Relaxed structures: Immm Na2PtO2(001) on Pnma LaCrO3(100)

3 cells of Na2PtO2(001) on 1 of LaCrO3(100), with [110] along [001]; the film is strained by +1.1% and −1.1% in the plane and +0.1% along its normal. The learned potential PET-MAD placed the film on the substrate, for up to three pairs of terminations. DFT then relaxed up to 6 Å on each side of the interface, with the rest of the substrate held and the rest of the film rigid, and the same atoms of each slab alone.

The interface (14 Cr, 14 La, 24 Na, 66 O and 12 Pt atoms), relaxed in r2SCAN+rVV10:
130
Lattice="5.5128 0 0 0 7.74 0 0 0 50.4" pbc="T T F"
O 1.984 0.02 6.533
O 3.777 3.854 6.577
Cr 0.359 0.042 7.519
O 0.194 1.935 7.521
O 5.299 5.967 7.485
La 2.791 2.012 7.612
Cr 5.338 3.875 7.597
La 2.885 5.902 7.565
O 1.504 4.112 8.559
O 4.057 0.247 8.904
O 1.262 7.555 9.142
O 4.347 3.708 9.223
La 0.024 5.82 10.235
Cr 2.74 0.041 10.331
O 2.385 1.991 10.264
Cr 2.768 3.875 10.342
O 3.068 5.811 10.321
La 5.477 1.873 10.373
O 1.236 4.157 11.525
O 1.303 7.46 11.674
O 4.004 0.288 11.835
O 4.004 3.582 11.835
O 0.384 1.935 13.028
La 2.73 5.805 12.96
Cr 0 0 13.071
Cr 0 3.87 13.071
O 5.129 5.805 13.114
La 2.783 1.935 13.182
O 1.509 4.158 14.307
O 1.509 7.452 14.307
O 4.266 0.288 14.57
O 4.266 3.582 14.57
La 0.026 5.805 15.695
Cr 2.756 0 15.806
O 2.372 1.935 15.763
Cr 2.756 3.87 15.806
O 3.14 5.805 15.849
La 5.486 1.935 15.917
O 1.247 4.158 17.042
O 1.247 7.452 17.042
O 4.004 0.288 17.305
O 4.004 3.582 17.305
La 2.73 5.805 18.43
Cr 0 0 18.541
O 0.384 1.935 18.498
Cr 0 3.87 18.541
O 5.129 5.805 18.584
La 2.783 1.935 18.652
O 1.558 4.127 19.735
O 4.163 0.23 19.926
O 1.403 7.461 19.906
O 4.309 3.633 20.085
O 2.457 1.91 21.157
La 0.017 5.801 21.19
Cr 2.786 0.008 21.293
La 0.001 1.907 21.327
Cr 2.758 3.813 21.284
O 3.054 5.777 21.339
O 1.096 3.887 22.356
O 4.297 0.248 22.524
O 1.498 7.697 22.833
O 3.926 3.528 22.895
O 5.319 5.754 23.704
La 2.802 5.746 23.784
Cr 0.112 3.866 23.989
Cr 5.36 7.653 24.052
La 2.691 1.845 24.189
O 0.122 1.887 24.422
O 1.767 4.082 24.914
O 3.714 7.531 25.04
Na 4.778 0.94 26.587
O 4.594 4.562 26.582
O 0.957 7.196 26.556
O 2.8 2.021 26.663
Na 2.897 6.057 26.682
Na 0.973 3.35 26.754
Pt 1.858 0.733 27.913
Pt 3.702 3.324 27.931
Pt 0.029 5.894 27.852
O 4.629 4.63 29.216
O 0.92 7.174 29.201
O 2.757 2.023 29.26
Na 4.594 0.724 29.624
Na 2.76 5.88 29.644
Na 0.921 3.306 29.668
Na 0.012 5.9 30.94
Na 1.841 0.724 30.953
Na 3.687 3.314 30.955
O 0.004 2.014 31.335
O 1.843 4.598 31.335
O 3.68 7.176 31.333
Pt 4.597 0.728 32.639
Pt 0.922 3.308 32.639
Pt 2.76 5.888 32.639
O 0.001 2.019 33.953
O 1.838 4.599 33.953
O 3.676 7.179 33.953
Na 1.839 0.729 34.29
Na 3.676 3.309 34.29
Na 0.001 5.889 34.29
Na 4.596 0.728 35.669
Na 0.92 3.308 35.669
Na 2.758 5.888 35.669
O 2.757 2.018 36.006
O 4.595 4.598 36.006
O 0.919 7.178 36.006
Pt 1.841 0.728 37.319
Pt 3.679 3.308 37.319
Pt 0.003 5.888 37.319
O 2.757 2.019 38.633
O 4.595 4.599 38.633
O 0.92 7.179 38.633
Na 4.596 0.73 39.001
Na 0.921 3.31 39.001
Na 2.759 5.89 39.001
Na 1.836 0.726 40.34
Na 3.673 3.306 40.34
Na 5.511 5.886 40.34
O 0.001 2.023 40.74
O 1.839 4.603 40.74
O 3.676 7.183 40.74
Pt 4.603 0.729 42.056
Pt 0.927 3.308 42.056
Pt 2.765 5.888 42.056
O 0.011 2.016 43.346
O 1.849 4.596 43.346
O 3.686 7.176 43.346
Na 1.84 0.714 43.527
Na 3.677 3.294 43.527
Na 0.002 5.874 43.527

The strained slab of Immm Na2PtO2(001) alone (24 Na, 24 O and 12 Pt atoms), relaxed in r2SCAN+rVV10:
60
Lattice="5.5128 0 0 0 7.74 0 0 0 30.24" pbc="T T F"
Na 4.676 0.798 6.594
Na 1.001 3.378 6.594
Na 2.838 5.958 6.595
O 2.847 2.101 6.758
O 4.685 4.681 6.758
O 1.01 7.261 6.758
Pt 1.93 0.81 8.056
Pt 3.767 3.389 8.056
Pt 0.092 5.97 8.056
O 2.85 2.099 9.376
O 4.688 4.679 9.376
O 1.012 7.259 9.376
Na 4.689 0.81 9.766
Na 1.013 3.389 9.766
Na 2.851 5.97 9.766
Na 1.931 0.808 11.1
Na 3.769 3.389 11.1
Na 0.094 5.969 11.099
O 0.094 2.099 11.471
O 1.932 4.679 11.471
O 3.77 7.259 11.471
Pt 4.688 0.81 12.777
Pt 1.012 3.39 12.777
Pt 2.85 5.97 12.777
O 0.091 2.101 14.091
O 1.929 4.681 14.091
O 3.766 7.261 14.091
Na 1.929 0.811 14.428
Na 3.767 3.391 14.428
Na 0.091 5.971 14.428
Na 4.686 0.81 15.807
Na 1.011 3.39 15.807
Na 2.848 5.97 15.807
O 2.847 2.1 16.144
O 4.685 4.68 16.144
O 1.01 7.26 16.144
Pt 1.931 0.81 17.457
Pt 3.769 3.39 17.457
Pt 0.094 5.97 17.457
O 2.848 2.101 18.771
O 4.685 4.681 18.771
O 1.01 7.261 18.771
Na 4.686 0.812 19.139
Na 1.011 3.392 19.139
Na 2.849 5.972 19.139
Na 1.926 0.808 20.477
Na 3.764 3.388 20.477
Na 0.089 5.968 20.477
O 0.092 2.105 20.877
O 1.929 4.685 20.877
O 3.767 7.265 20.877
Pt 4.693 0.81 22.194
Pt 1.018 3.39 22.194
Pt 2.855 5.971 22.194
O 0.101 2.098 23.484
O 1.939 4.678 23.484
O 3.777 7.258 23.484
Na 1.93 0.796 23.664
Na 3.768 3.376 23.664
Na 0.092 5.956 23.664

The interface (14 Cr, 14 La, 24 Na, 66 O and 12 Pt atoms), relaxed in r2SCAN+rVV10:
130
Lattice="5.5128 0 0 0 7.74 0 0 0 51.2" pbc="T T F"
O 3.784 0.079 6.879
O 3.779 3.79 6.877
O 0.411 1.936 7.714
La 2.916 5.806 7.736
Cr 5.374 0.075 7.915
La 2.815 1.937 7.943
Cr 5.372 3.796 7.914
O 5.368 5.802 7.897
O 1.535 4.082 8.995
O 1.533 7.529 8.992
O 4.346 0.261 9.508
O 4.344 3.605 9.508
La 0.088 5.804 10.443
Cr 2.759 0.011 10.6
O 2.404 1.934 10.596
Cr 2.759 3.859 10.601
O 3.11 5.805 10.577
La 0 1.935 10.79
O 1.263 4.156 11.855
O 1.264 7.452 11.855
O 4.004 0.288 12.138
O 4.004 3.582 12.138
O 0.384 1.935 13.331
La 2.73 5.805 13.263
Cr 0 0 13.374
Cr 0 3.87 13.374
O 5.129 5.805 13.417
La 2.783 1.935 13.485
O 1.509 4.158 14.61
O 1.509 7.452 14.61
O 4.266 0.288 14.873
O 4.266 3.582 14.873
La 0.026 5.805 15.998
Cr 2.756 0 16.109
O 2.372 1.935 16.066
Cr 2.756 3.87 16.109
La 5.486 1.935 16.22
O 3.14 5.805 16.152
O 1.247 4.158 17.345
O 1.247 7.452 17.345
O 4.004 0.288 17.608
O 4.004 3.582 17.608
La 2.73 5.805 18.733
Cr 0 0 18.844
O 0.384 1.935 18.801
Cr 0 3.87 18.844
O 5.129 5.805 18.887
La 2.783 1.935 18.955
O 1.548 4.146 20.032
O 1.524 7.458 20.072
O 4.272 0.245 20.368
O 4.289 3.601 20.375
La 0.014 5.819 21.416
O 2.398 1.923 21.497
Cr 2.756 0.022 21.602
Cr 2.745 3.828 21.56
O 3.078 5.795 21.607
La 5.416 1.891 21.774
O 1.12 4.006 22.653
O 1.145 7.581 22.727
O 3.989 0.27 23.194
O 3.917 3.573 23.172
La 2.83 5.759 24.045
Cr 0.099 3.922 24.213
O 5.257 5.798 24.18
Cr 0.217 7.652 24.38
O 0.192 1.918 24.508
La 2.619 1.972 24.612
O 1.616 4.086 25.286
O 1.957 7.483 25.255
Na 0.198 2.945 26.894
Na 1.697 5.586 26.921
Na 3.484 0.091 27.021
O 2.15 1.841 27.082
O 3.894 4.471 27.06
O 0.028 7.141 27.094
Pt 1.104 0.584 28.37
Pt 3.022 3.14 28.367
Pt 4.771 5.748 28.384
O 2.117 1.824 29.681
O 3.944 4.405 29.701
O 0.217 7.04 29.692
Na 3.938 0.584 30.086
Na 0.279 3.134 30.066
Na 2.095 5.731 30.066
Na 1.181 0.558 31.418
Na 3.019 3.135 31.413
Na 4.849 5.713 31.414
O 4.862 1.853 31.78
O 1.184 4.433 31.775
O 3.02 7.012 31.777
Pt 3.941 0.562 33.083
Pt 0.266 3.142 33.083
Pt 2.103 5.722 33.083
O 4.857 1.852 34.397
O 1.182 4.433 34.397
O 3.02 7.012 34.397
Na 1.182 0.562 34.734
Na 3.02 3.142 34.734
Na 4.858 5.722 34.734
Na 3.939 0.562 36.113
Na 0.264 3.142 36.113
Na 2.102 5.722 36.113
O 2.101 1.851 36.45
O 3.938 4.431 36.45
O 0.263 7.011 36.45
Pt 1.185 0.562 37.763
Pt 3.022 3.142 37.763
Pt 4.86 5.722 37.763
O 2.101 1.852 39.077
O 3.939 4.433 39.077
O 0.263 7.012 39.077
Na 3.94 0.563 39.445
Na 0.265 3.143 39.445
Na 2.102 5.723 39.445
Na 1.18 0.56 40.784
Na 3.017 3.14 40.784
Na 4.855 5.72 40.784
O 4.858 1.857 41.183
O 1.183 4.437 41.183
O 3.02 7.017 41.183
Pt 3.946 0.562 42.5
Pt 0.271 3.142 42.5
Pt 2.109 5.722 42.5
O 4.868 1.85 43.79
O 1.192 4.43 43.79
O 3.03 7.01 43.79
Na 1.183 0.547 43.97
Na 3.021 3.127 43.97
Na 4.859 5.707 43.97
